Relaxed structures from a DFT study of the (11-26) twin boundary in WC-type TaN

They can include metastable forms and reference structures, such as a clean host or a free molecule. Learned potentials proposed many of the starting structures, and made any amorphous part.

One form of the boundary (50 N and 50 Ta atoms), relaxed in r2SCAN:
100
Lattice="5.0862 0 0 0 9.2698 0 0 0 23.6786" pbc="T T T"
N 1.287 2.317 0.056
Ta 0.433 6.952 0.056
N 3.832 3.713 0.485
Ta 2.977 8.342 0.555
N 1.293 5.105 0.923
Ta 0.433 0.469 1.002
Ta 2.983 1.869 1.438
N 3.808 6.509 1.411
Ta 0.447 3.268 1.861
N 1.287 7.911 1.902
Ta 2.999 4.653 2.302
N 3.811 0.023 2.391
Ta 0.432 6.063 2.727
N 1.269 1.44 2.805
N 3.838 2.828 3.246
Ta 2.95 7.416 3.364
N 1.347 4.263 3.68
Ta 0.41 8.822 3.768
N 3.861 5.555 3.994
Ta 2.945 1.014 4.192
N 1.205 6.993 4.454
Ta 0.45 2.486 4.589
Ta 3.018 3.908 5.137
N 3.76 8.456 5.318
N 1.266 0.641 5.377
Ta 0.407 5.301 5.413
Ta 4.679 0.666 6.538
N 1.326 3.821 6.633
N 3.82 5.275 6.574
Ta 2.069 8.543 6.814
Ta 4.636 7.121 7.362
N 3.882 2.358 7.496
Ta 2.141 5.649 7.759
N 1.225 0.92 7.957
Ta 4.676 4.187 8.182
N 3.739 8.898 8.27
Ta 2.136 2.781 8.586
N 1.248 7.463 8.704
N 3.817 6.075 9.145
Ta 4.654 1.428 9.223
Ta 2.088 0.018 9.649
N 1.275 4.658 9.559
N 3.799 3.276 10.049
Ta 4.639 7.903 10.09
N 1.279 1.874 10.539
Ta 2.103 6.504 10.513
Ta 4.654 5.103 10.948
N 3.793 0.47 11.027
Ta 2.109 3.707 11.396
N 1.254 8.348 11.466
Ta 4.653 2.317 11.895
N 3.8 6.952 11.895
N 1.254 5.556 12.324
Ta 2.109 0.928 12.394
N 3.793 4.165 12.763
Ta 4.654 8.801 12.842
N 1.279 2.761 13.251
Ta 2.103 7.401 13.277
N 3.799 1.359 13.741
Ta 4.639 6.002 13.7
Ta 2.088 4.617 14.141
N 1.275 9.247 14.231
Ta 4.654 3.207 14.567
N 3.817 7.83 14.645
N 1.248 6.442 15.086
Ta 2.136 1.853 15.204
N 3.739 5.007 15.52
Ta 4.676 0.448 15.608
N 1.225 3.715 15.833
Ta 2.141 8.256 16.031
N 3.882 2.276 16.294
Ta 4.636 6.784 16.428
Ta 2.069 5.362 16.976
N 1.326 0.814 17.157
N 3.82 8.629 17.216
Ta 4.679 3.968 17.252
N 1.266 3.994 18.413
Ta 0.407 8.603 18.377
N 3.76 5.449 18.472
Ta 3.018 0.727 18.653
Ta 0.45 2.149 19.201
N 1.205 6.911 19.336
Ta 2.945 3.621 19.598
N 3.861 8.35 19.796
Ta 0.41 5.083 20.022
N 1.347 0.372 20.11
Ta 2.95 6.488 20.426
N 3.838 1.807 20.544
N 1.269 3.195 20.984
Ta 0.432 7.842 21.063
N 3.811 4.612 21.399
Ta 2.999 9.252 21.488
Ta 0.447 1.367 21.929
N 1.287 5.994 21.888
Ta 2.983 2.766 22.352
N 3.808 7.396 22.379
Ta 0.433 4.166 22.788
N 1.293 8.8 22.867
Ta 2.977 5.563 23.235
N 3.832 0.922 23.305

One form of the boundary (52 N and 52 Ta atoms), relaxed in r2SCAN:
104
Lattice="5.0862 0 0 0 9.2698 0 0 0 24.7658" pbc="T T T"
Ta 4.66 8.569 0.212
N 0.427 3.927 0.255
Ta 2.118 0.689 0.712
N 2.972 5.323 0.694
N 0.421 6.719 1.13
Ta 4.657 2.085 1.166
Ta 2.122 3.483 1.633
N 2.962 8.119 1.595
N 0.424 0.258 2.064
Ta 4.668 4.866 2.078
N 2.95 1.647 2.53
Ta 2.131 6.265 2.504
Ta 4.663 7.683 2.929
N 0.412 3.05 2.996
N 2.993 4.448 3.463
Ta 2.122 9.04 3.488
Ta 4.635 1.179 3.891
N 0.419 5.846 3.864
N 2.989 7.197 4.194
Ta 2.088 2.614 4.373
N 0.407 8.696 4.735
Ta 4.721 4.029 4.942
N 2.881 0.76 5.246
Ta 2.173 5.522 5.284
N 0.491 2.009 5.539
Ta 4.695 6.882 5.554
Ta 1.253 0.215 6.604
Ta 3.824 1.942 6.716
N 1.261 7.071 6.664
N 4.611 3.701 7.278
N 2.088 2.147 7.737
Ta 2.919 6.88 7.739
Ta 0.358 5.465 7.981
N 4.767 0.768 8.076
Ta 2.925 4.058 8.499
N 2.151 8.722 8.547
Ta 0.46 2.641 8.955
N 4.633 7.207 9.11
Ta 3.006 1.193 9.426
N 2.11 5.867 9.463
Ta 0.438 9.043 9.805
N 4.637 4.467 9.889
N 2.137 3.065 10.347
Ta 2.969 7.697 10.374
N 4.68 1.659 10.788
Ta 0.411 6.289 10.807
N 2.117 0.268 11.246
Ta 2.958 4.895 11.261
Ta 0.425 3.499 11.701
N 4.669 8.135 11.717
Ta 2.973 2.098 12.149
N 2.121 6.742 12.192
Ta 0.426 0.701 12.594
N 4.659 5.343 12.638
N 2.114 3.946 13.077
Ta 2.968 8.581 13.095
N 4.665 2.551 13.513
Ta 0.429 7.185 13.549
N 2.125 1.151 13.978
Ta 2.965 5.787 14.016
N 4.663 9.012 14.447
Ta 0.419 4.404 14.46
Ta 2.956 3.005 14.887
N 2.136 7.623 14.913
Ta 0.424 1.586 15.312
N 4.674 6.22 15.379
N 2.094 4.822 15.846
Ta 2.964 0.229 15.871
N 4.667 3.424 16.246
Ta 0.451 8.09 16.274
N 2.097 2.072 16.577
Ta 2.998 6.655 16.756
N 4.679 0.574 17.118
Ta 0.365 5.241 17.325
N 2.205 8.509 17.629
Ta 2.913 3.748 17.667
Ta 0.391 2.388 17.937
N 4.595 7.261 17.922
N 3.825 2.199 19.047
Ta 3.833 9.054 18.987
Ta 1.262 7.328 19.099
N 0.475 5.569 19.66
Ta 2.167 2.39 20.122
N 2.998 7.123 20.12
Ta 4.728 3.805 20.364
N 0.319 8.502 20.459
N 2.936 0.548 20.93
Ta 2.161 5.212 20.882
Ta 4.626 6.628 21.338
N 0.453 2.063 21.493
N 2.977 3.403 21.846
Ta 2.08 8.077 21.809
Ta 4.648 0.227 22.188
N 0.45 4.802 22.271
N 2.949 6.205 22.73
Ta 2.117 1.572 22.757
Ta 4.675 2.98 23.19
N 0.406 7.61 23.171
Ta 2.128 4.375 23.644
N 2.969 9.002 23.629
N 0.417 1.135 24.1
Ta 4.661 5.771 24.083
Ta 2.114 7.172 24.532
N 2.965 2.528 24.575

One form of the boundary (104 N and 104 Ta atoms), relaxed in r2SCAN:
208
Lattice="10.1724 0 0 5.0862 9.2698 0 0 0 24.8131" pbc="T T T"
N 10.643 3.934 0.25
Ta 4.704 8.575 0.213
Ta 9.789 8.572 0.223
N 5.558 3.935 0.26
Ta 2.161 0.693 0.715
Ta 7.247 0.693 0.721
N 3.014 5.331 0.688
N 8.104 5.329 0.702
N 5.555 6.729 1.133
N 10.634 6.725 1.14
Ta 4.701 2.088 1.174
Ta 9.785 2.089 1.164
Ta 2.163 3.488 1.617
Ta 7.251 3.49 1.637
N 8.094 8.122 1.606
N 13.178 8.122 1.595
N 0.467 0.262 2.065
N 5.556 0.257 2.072
Ta 4.714 4.882 2.072
Ta 9.799 4.874 2.087
N 2.994 1.642 2.532
N 8.075 1.652 2.535
Ta 7.267 6.273 2.518
Ta 12.346 6.271 2.505
Ta 4.711 7.686 2.931
N 5.532 3.065 2.996
N 10.617 3.052 2.986
Ta 9.799 7.684 2.952
N 3.035 4.454 3.407
N 8.129 4.454 3.473
Ta 7.249 9.045 3.497
Ta 12.331 9.042 3.503
Ta 4.676 1.168 3.896
Ta 9.75 1.183 3.889
N 5.557 5.869 3.879
N 10.648 5.861 3.9
N 8.146 7.193 4.232
N 13.212 7.196 4.17
Ta 2.103 2.62 4.339
Ta 7.206 2.63 4.368
N 5.523 8.713 4.739
N 10.629 8.684 4.793
Ta 9.79 4.013 4.927
Ta 4.756 4.058 4.918
N 2.907 0.781 5.252
N 7.979 0.793 5.257
Ta 12.408 5.485 5.342
Ta 7.305 5.552 5.304
N 5.558 2.084 5.527
N 10.659 2.03 5.552
Ta 9.836 6.888 5.597
Ta 4.65 6.956 5.586
N 2.85 3.692 5.918
Ta 6.352 0.244 6.645
Ta 1.242 0.265 6.641
Ta 3.813 1.991 6.691
Ta 8.897 1.968 6.727
N 6.336 7.051 6.667
N 9.691 3.716 7.31
N 4.753 3.698 7.402
Ta 8.02 6.89 7.746
N 2.071 2.079 7.811
N 7.162 2.158 7.771
Ta 13.039 6.928 7.752
Ta 5.413 5.493 8.002
Ta 10.473 5.486 8.017
N 4.736 0.794 8.097
N 9.818 0.773 8.099
Ta 2.91 4.043 8.466
Ta 7.994 4.071 8.53
N 12.259 8.7 8.539
N 7.198 8.712 8.583
Ta 5.535 2.635 9.002
Ta 10.604 2.631 8.987
N 4.553 7.197 9.123
N 9.672 7.193 9.164
Ta 8.054 1.186 9.441
Ta 2.963 1.177 9.462
N 7.153 5.877 9.484
N 12.224 5.865 9.455
Ta 5.477 9.035 9.829
Ta 10.56 9.042 9.841
N 4.587 4.467 9.918
N 9.679 4.454 9.93
N 2.1 3.061 10.36
N 7.186 3.062 10.38
Ta 8.011 7.687 10.407
Ta 13.084 7.689 10.394
N 4.642 1.652 10.819
N 9.721 1.651 10.81
Ta 5.447 6.285 10.83
Ta 10.537 6.276 10.844
N 2.075 0.264 11.274
N 7.159 0.261 11.273
Ta 2.914 4.885 11.274
Ta 7.999 4.893 11.292
Ta 5.467 3.496 11.734
Ta 10.554 3.491 11.726
N 4.622 8.127 11.736
N 9.711 8.127 11.75
Ta 2.932 2.092 12.177
Ta 8.014 2.092 12.179
N 7.164 6.737 12.22
N 12.25 6.734 12.211
Ta 0.382 0.695 12.619
Ta 5.469 0.698 12.63
N 4.616 5.336 12.656
N 9.7 5.335 12.667
N 7.154 3.941 13.108
N 12.244 3.939 13.095
Ta 8.012 8.577 13.128
Ta 13.098 8.577 13.121
N 4.625 2.545 13.547
N 9.703 2.541 13.54
Ta 5.473 7.181 13.571
Ta 10.558 7.181 13.581
N 2.081 1.147 14.002
N 7.164 1.148 14.013
Ta 8.008 5.78 14.043
Ta 13.095 5.782 14.023
Ta 5.46 4.395 14.493
Ta 10.545 4.388 14.478
N 9.703 9.013 14.479
N 14.792 9.008 14.471
Ta 2.912 2.999 14.912
Ta 7.992 2.996 14.924
N 7.183 7.618 14.941
N 12.264 7.628 14.938
Ta 10.548 1.584 15.337
Ta 5.46 1.586 15.359
N 4.641 6.218 15.393
N 9.726 6.204 15.402
N 12.224 4.816 15.814
Ta 2.927 0.228 15.909
Ta 8.009 0.225 15.904
N 7.13 4.815 15.879
N 4.61 3.409 16.306
N 9.701 3.401 16.285
Ta 5.508 8.087 16.296
Ta 10.582 8.102 16.303
N 2.047 2.074 16.576
N 7.113 2.077 16.639
Ta 13.155 6.65 16.745
Ta 8.052 6.64 16.775
N 9.736 0.557 17.146
N 4.63 0.586 17.2
Ta 10.502 5.212 17.324
Ta 5.469 5.257 17.333
Ta 7.954 3.718 17.71
Ta 2.85 3.785 17.749
N 7.28 8.476 17.663
N 12.351 8.489 17.659
N 9.701 7.186 17.934
Ta 10.609 2.313 17.992
Ta 5.423 2.382 18.004
N 4.6 7.24 17.959
N 12.408 5.578 18.325
Ta 14.017 9.005 19.047
N 8.922 2.219 19.073
Ta 6.361 7.302 19.134
Ta 11.445 7.279 19.097
Ta 8.907 9.026 19.051
N 5.568 5.554 19.716
N 10.506 5.572 19.809
Ta 2.22 2.342 20.158
Ta 7.238 2.38 20.152
N 8.097 7.112 20.177
N 13.187 7.191 20.217
Ta 4.786 3.783 20.424
Ta 9.846 3.777 20.408
N 5.44 8.497 20.506
N 10.523 8.476 20.503
N 2.999 0.569 20.946
Ta 7.264 5.198 20.937
Ta 12.349 5.227 20.872
N 8.06 0.558 20.989
Ta 4.655 6.639 21.393
Ta 9.724 6.635 21.409
N 10.706 2.072 21.529
N 5.587 2.077 21.571
Ta 7.205 8.084 21.847
N 3.034 3.405 21.861
N 8.106 3.393 21.891
Ta 12.295 8.093 21.869
Ta 4.699 0.228 22.248
Ta 9.781 0.235 22.235
N 5.58 4.816 22.337
N 10.671 4.803 22.325
Ta 2.175 1.581 22.801
Ta 7.248 1.582 22.813
N 8.073 6.208 22.786
N 13.158 6.209 22.767
Ta 9.811 2.985 23.237
N 5.538 7.619 23.217
N 10.617 7.618 23.225
Ta 4.721 2.993 23.251
Ta 7.26 4.377 23.699
Ta 12.345 4.384 23.68
N 8.1 9.009 23.68
N 13.183 9.006 23.681
N 10.637 1.142 24.143
Ta 4.705 5.779 24.133
Ta 9.792 5.774 24.141
N 5.547 1.142 24.157
N 3.009 2.536 24.617
N 8.095 2.533 24.626
Ta 7.245 7.178 24.586
Ta 12.327 7.177 24.584

One form of the boundary (52 N and 52 Ta atoms), relaxed in r2SCAN:
104
Lattice="5.0862 0 0 0 9.2698 0 0 0 24.9904" pbc="T T T"
N 0.461 2.087 0.212
Ta 4.694 6.7 0.269
N 3.004 3.476 0.697
Ta 2.154 8.104 0.708
Ta 4.708 0.241 1.124
N 0.466 4.874 1.181
Ta 2.176 1.629 1.586
N 2.987 6.259 1.642
Ta 4.706 3.036 2.039
N 0.444 7.663 2.051
N 3.011 9.08 2.495
Ta 2.145 4.385 2.639
N 0.483 1.216 2.896
Ta 4.661 5.794 3.02
N 3.058 2.53 3.299
Ta 2.105 7.245 3.456
Ta 4.713 8.687 3.834
N 0.429 4.025 3.93
Ta 2.206 0.82 4.408
N 2.891 5.412 4.389
Ta 4.644 2.271 4.727
N 0.461 6.798 4.701
N 3.036 8.367 5.121
N 0.404 0.525 5.353
Ta 3.814 6.634 5.735
Ta 1.281 4.905 5.885
Ta 2.945 2.336 6.944
N 2.065 6.715 6.951
N 4.726 5.441 7.242
Ta 0.355 0.886 7.266
Ta 2.922 8.656 7.62
N 2.089 4.068 7.74
Ta 0.426 7.262 8.149
N 4.56 2.574 8.344
N 2.091 1.255 8.647
Ta 2.963 5.835 8.605
Ta 0.38 4.428 9.015
N 4.609 9.104 9.079
N 2.107 7.709 9.521
Ta 2.916 3.075 9.597
Ta 0.369 1.665 10.034
N 4.643 6.299 9.98
Ta 2.926 0.264 10.445
N 2.077 4.917 10.453
N 4.624 3.511 10.932
Ta 0.388 8.141 10.884
Ta 2.935 6.74 11.346
N 2.085 2.118 11.397
N 4.618 0.718 11.826
Ta 0.387 5.347 11.807
Ta 2.93 3.965 12.32
N 2.082 8.586 12.257
N 4.625 7.183 12.707
Ta 0.392 2.57 12.764
Ta 2.932 1.166 13.203
N 2.082 5.794 13.192
Ta 0.378 9.028 13.619
N 4.621 4.396 13.677
N 2.099 3.011 14.137
Ta 2.911 7.641 14.081
N 4.642 1.607 14.546
Ta 0.381 6.234 14.534
N 2.075 0.19 14.99
Ta 2.941 4.884 15.134
N 4.603 8.054 15.391
Ta 0.426 3.476 15.516
N 2.028 6.74 15.794
Ta 2.981 2.024 15.951
Ta 0.373 0.583 16.33
N 4.658 5.245 16.425
N 2.195 3.858 16.884
Ta 2.881 8.45 16.903
N 4.625 2.472 17.196
Ta 0.442 6.999 17.222
N 2.05 0.902 17.616
N 4.683 8.744 17.848
Ta 1.272 2.636 18.231
Ta 3.805 4.365 18.38
N 3.022 2.555 19.447
Ta 2.141 6.934 19.439
N 0.36 3.829 19.737
Ta 4.732 8.384 19.761
Ta 2.164 0.614 20.115
N 2.997 5.202 20.235
Ta 4.661 2.007 20.645
N 0.526 6.696 20.839
Ta 2.124 3.435 21.1
N 2.995 8.014 21.143
Ta 4.706 4.842 21.51
N 0.477 0.166 21.575
N 2.979 1.561 22.016
Ta 2.17 6.195 22.092
N 0.443 2.971 22.475
Ta 4.717 7.605 22.529
N 3.01 4.352 22.949
Ta 2.16 9.006 22.94
Ta 4.698 1.129 23.379
N 0.462 5.759 23.427
Ta 2.152 2.53 23.841
N 3.001 7.152 23.892
Ta 4.699 3.923 24.302
N 0.468 8.552 24.322
N 3.004 0.684 24.752
Ta 2.156 5.305 24.815

The cleaved cell (50 N and 50 Ta atoms, net moment 1.3 μB), relaxed in r2SCAN:
100
Lattice="5.0862 0 0 0 9.2698 0 0 0 36.6786" pbc="T T F"
N 3.585 8.457 6.281
Ta 4.643 0.592 7.058
N 3.668 5.311 7.175
Ta 2.014 8.445 7.462
Ta 4.572 7.049 7.796
N 3.847 2.345 7.984
Ta 2.087 5.666 8.276
N 1.24 0.932 8.44
Ta 4.631 4.23 8.621
N 3.825 8.893 8.843
Ta 2.151 2.76 9.147
N 1.245 7.48 9.284
Ta 4.667 1.442 9.725
N 3.796 6.094 9.689
N 1.253 4.678 10.116
Ta 2.1 0.031 10.18
N 3.803 3.282 10.575
Ta 4.646 7.906 10.616
Ta 2.094 6.509 11.043
N 1.279 1.881 11.061
Ta 4.648 5.11 11.467
N 3.807 0.48 11.553
Ta 2.104 3.718 11.918
N 1.254 8.359 11.998
Ta 4.654 2.326 12.415
N 3.799 6.96 12.426
Ta 2.112 0.935 12.919
N 1.249 5.563 12.856
N 3.793 4.171 13.289
Ta 4.655 8.809 13.366
N 1.278 2.765 13.778
Ta 2.104 7.408 13.803
Ta 4.638 6.007 14.223
N 3.8 1.365 14.267
Ta 2.087 4.622 14.664
N 1.276 9.254 14.758
Ta 4.654 3.213 15.089
N 3.817 7.837 15.172
N 1.247 6.448 15.611
Ta 2.136 1.86 15.728
N 3.739 5.013 16.044
Ta 4.675 0.453 16.133
N 1.224 3.722 16.357
Ta 2.141 8.262 16.555
N 3.883 2.284 16.818
Ta 4.634 6.789 16.953
Ta 2.066 5.371 17.498
N 1.327 0.818 17.687
N 3.818 8.634 17.743
Ta 4.68 3.972 17.775
N 1.269 3.999 18.935
Ta 0.407 8.607 18.904
N 3.76 5.453 18.991
Ta 3.021 0.736 19.181
Ta 0.453 2.154 19.726
N 1.205 6.919 19.861
Ta 2.946 3.627 20.124
N 3.864 8.357 20.322
Ta 0.412 5.088 20.545
N 1.348 0.378 20.634
Ta 2.951 6.495 20.95
N 3.84 1.813 21.068
N 1.271 3.202 21.507
Ta 0.433 7.848 21.59
N 3.811 4.619 21.921
Ta 3.001 9.257 22.014
N 1.288 6 22.412
Ta 0.449 1.372 22.456
Ta 2.984 2.773 22.876
N 3.81 7.4 22.901
Ta 0.432 4.174 23.313
N 1.295 8.806 23.39
N 3.838 0.928 23.823
Ta 2.976 5.57 23.76
N 1.288 2.325 24.253
Ta 0.433 6.961 24.264
N 3.834 3.724 24.68
Ta 2.983 8.352 24.761
N 1.28 5.115 25.126
Ta 0.439 0.475 25.211
Ta 2.993 1.874 25.636
N 3.808 6.516 25.617
Ta 0.441 3.271 26.063
N 1.284 7.917 26.103
Ta 2.987 4.666 26.498
N 3.834 0.043 26.563
N 1.291 1.459 26.99
Ta 0.421 6.077 26.954
N 3.842 2.845 27.395
Ta 2.936 7.395 27.532
N 1.262 4.258 27.835
Ta 0.456 8.865 28.058
N 3.847 5.567 28.239
Ta 3.001 1.031 28.403
N 1.24 6.98 28.695
Ta 0.515 2.414 28.882
Ta 3.073 3.81 29.217
N 1.42 0.676 29.504
Ta 0.445 5.227 29.621
N 1.502 3.822 30.398

The cleaved cell (50 N and 50 Ta atoms, net moment 3.1 μB), relaxed in r2SCAN:
100
Lattice="5.0862 0 0 0 9.2698 0 0 0 36.6786" pbc="T T F"
N 3.659 8.3 6.697
Ta 2.999 3.534 7.041
Ta 4.68 0.485 7.38
N 3.796 5.247 7.435
N 1.305 3.84 7.901
Ta 2.055 8.465 7.867
Ta 4.596 7.05 8.234
N 3.849 2.369 8.368
Ta 2.093 5.684 8.736
N 1.222 0.924 8.878
Ta 4.722 4.236 9.172
N 3.809 8.882 9.256
Ta 2.106 2.777 9.652
N 1.242 7.481 9.705
Ta 4.653 1.43 10.135
N 3.8 6.079 10.117
Ta 2.093 0.029 10.608
N 1.286 4.677 10.574
N 3.803 3.285 11.026
Ta 4.645 7.904 11.045
N 1.259 1.869 11.508
Ta 2.103 6.518 11.488
Ta 4.654 5.115 11.927
N 3.805 0.48 11.977
Ta 2.111 3.713 12.387
N 1.255 8.359 12.434
Ta 4.651 2.32 12.856
N 3.801 6.962 12.867
N 1.255 5.566 13.303
Ta 2.11 0.93 13.361
N 3.796 4.169 13.74
Ta 4.656 8.807 13.805
N 1.277 2.762 14.224
Ta 2.105 7.408 14.249
N 3.8 1.363 14.707
Ta 4.641 6.009 14.674
Ta 2.088 4.623 15.118
N 1.276 9.253 15.199
Ta 4.655 3.211 15.537
N 3.819 7.838 15.615
N 1.249 6.448 16.058
Ta 2.137 1.858 16.173
N 3.74 5.012 16.494
Ta 4.678 0.452 16.575
N 1.225 3.72 16.806
Ta 2.143 8.263 17
N 3.882 2.281 17.264
Ta 4.636 6.789 17.4
Ta 2.069 5.37 17.95
N 1.328 0.819 18.125
Ta 4.681 3.973 18.224
N 3.822 8.635 18.185
Ta 0.411 8.608 19.347
N 1.27 4.003 19.385
N 3.764 5.455 19.442
Ta 3.023 0.737 19.619
Ta 0.454 2.156 20.169
N 1.21 6.915 20.307
Ta 2.948 3.631 20.571
N 3.866 8.355 20.762
Ta 0.414 5.088 20.997
N 1.351 0.378 21.073
Ta 2.955 6.492 21.403
N 3.841 1.817 21.51
N 1.271 3.207 21.955
Ta 0.436 7.847 22.03
N 3.813 4.621 22.379
Ta 3.003 9.26 22.449
Ta 0.45 1.378 22.891
N 1.294 5.997 22.865
Ta 2.984 2.778 23.323
N 3.81 7.393 23.344
Ta 0.434 4.174 23.769
N 1.299 8.806 23.821
Ta 2.98 5.562 24.235
N 3.839 0.933 24.256
N 1.282 2.332 24.694
Ta 0.439 6.959 24.697
N 3.827 3.727 25.163
Ta 2.988 8.351 25.183
Ta 0.445 0.479 25.628
N 1.3 5.108 25.595
Ta 2.992 1.878 26.07
N 3.804 6.506 26.071
Ta 0.429 3.275 26.521
N 1.298 7.935 26.538
N 3.839 0.035 26.973
Ta 2.98 4.633 27.069
N 1.28 1.448 27.402
Ta 0.433 6.106 27.351
N 3.856 2.76 27.81
Ta 2.989 7.481 27.958
N 1.167 4.289 28.356
Ta 0.476 8.887 28.423
Ta 3.017 0.985 28.8
N 3.882 5.686 28.75
N 1.265 7.015 29.173
Ta 0.363 2.363 29.269
Ta 0.33 5.403 29.828
N 1.44 0.941 29.982
